Relaxed surfaces of CaNaSiTe3 (C2/m)

Miller indices refer to the conventional cell with roughly a = 7.5 Å, b = 13.1 Å, c = 8.0 Å, beta = 108.3°. A slab's termination, or an adsorbate's site, needn't be the most stable one. Unless it was free, the lattice is the bulk crystal's, which may come from another functional.

A (001) slab (4 Ca, 4 Na, 4 Si and 12 Te atoms), relaxed in r2SCAN:
24
Lattice="7.4973 0 0 3.7218 6.5083 0 0 0 31.2045" pbc="T T F"
Na 1.445 2.127 7.987
Te 7.445 0.026 9.578
Te 7.433 4.218 9.577
Te 3.885 2.123 9.701
Si 6.296 2.12 10.383
Ca 2.498 4.293 11.557
Ca 6.229 6.452 11.555
Si 6.265 2.124 12.719
Te 5.067 0.037 13.46
Te 8.665 2.123 13.473
Te 5.067 4.184 13.538
Na 3.711 2.051 15.603
Na 7.592 4.313 15.602
Te 6.235 2.18 17.666
Te 2.638 4.241 17.732
Te 6.236 6.326 17.744
Si 5.038 4.239 18.486
Ca 1.308 2.071 19.648
Ca 8.796 6.42 19.65
Si 5.007 4.244 20.821
Te 7.418 4.241 21.503
Te 3.87 2.146 21.627
Te 3.858 6.338 21.626
Na 9.858 4.237 23.217

A (001) slab (4 Ca, 4 Na, 4 Si and 12 Te atoms), relaxed in r2SCAN with the first 11 atoms held:
24
Lattice="7.4973 0 0 3.7218 6.5083 0 0 0 29.1427" pbc="T T F"
Ca 2.514 4.293 11.556
Ca 6.244 6.457 11.556
Si 6.263 2.127 12.724
Te 5.073 0.039 13.469
Te 8.667 2.124 13.469
Te 5.067 4.189 13.54
Na 3.706 2.053 15.602
Na 7.597 4.31 15.602
Te 6.236 2.175 17.664
Te 2.636 4.24 17.736
Te 6.23 6.325 17.736
Na 1.341 2.161 7.931
Na 8.678 6.417 7.931
Te 3.739 6.479 9.529
Te 3.836 2.155 9.591
Te 7.444 4.248 9.591
Si 6.283 2.092 10.364
Si 5.041 4.234 18.514
Ca 1.299 2.074 19.707
Ca 8.774 6.411 19.707
Si 5.036 4.243 20.846
Te 3.868 2.167 21.637
Te 7.418 4.226 21.637
Te 3.84 6.304 21.63

A (001) slab (4 Ca, 4 Na, 4 Si and 12 Te atoms), relaxed in r2SCAN with the first 11 atoms held:
24
Lattice="7.4973 0 0 3.7218 6.5083 0 0 0 29.1427" pbc="T T F"
Ca 2.514 4.293 11.556
Ca 6.244 6.457 11.556
Si 6.263 2.127 12.724
Te 5.073 0.039 13.469
Te 8.667 2.124 13.469
Te 5.067 4.189 13.54
Na 3.706 2.053 15.602
Na 7.597 4.31 15.602
Te 6.236 2.175 17.664
Te 2.636 4.24 17.736
Te 6.23 6.325 17.736
Na 1.371 2.172 7.771
Na 8.654 6.397 7.771
Te 7.481 0.029 9.509
Te 3.86 2.137 9.584
Te 7.447 4.218 9.584
Si 6.275 2.107 10.379
Si 5.041 4.235 18.513
Ca 1.297 2.074 19.711
Ca 8.774 6.412 19.711
Si 5.036 4.243 20.844
Te 3.861 2.173 21.633
Te 7.416 4.235 21.633
Te 3.84 6.305 21.626

A (11-2) slab (6 Ca, 6 Na, 6 Si and 18 Te atoms), relaxed in r2SCAN with the first 18 atoms held:
36
Lattice="7.4973 0 0 1.1768 13.5718 0 0 0 29.1966" pbc="T T F"
Te 4.921 4.748 11.773
Ca 3.744 1.744 12.013
Te 3.577 12.433 12.255
Te 1.322 6.363 13.061
Ca 7.475 3.481 13.303
Te 6.298 0.477 13.543
Si 3.725 5.916 13.658
Na 6.113 11.105 13.925
Te 4.915 8.037 14.304
Te 2.528 2.413 14.892
Na 2.507 12.917 15.271
Si 3.718 4.533 15.539
Te 1.146 9.973 15.653
Ca 7.466 6.969 15.893
Te 6.122 4.086 16.135
Te 5.044 11.588 16.942
Ca 3.699 8.706 17.184
Te 2.522 5.701 17.424
Na 2.646 2.146 7.812
Te 2.424 13.014 7.866
Te 5.205 1.215 9.17
Ca 4.946 12.13 9.545
Si 0.104 0.65 9.748
Te 1.213 2.817 10.399
Te 7.391 10.739 10.943
Si 1.127 12.836 11.632
Na 6.499 7.668 11.667
Na 0.945 2.781 17.53
Si 7.493 11.186 17.564
Te 1.229 13.282 18.254
Te 6.231 7.633 18.797
Si 7.34 9.799 19.448
Ca 3.674 11.892 19.651
Te 2.239 9.235 20.027
Te 6.197 11.008 21.33
Na 4.798 8.304 21.384
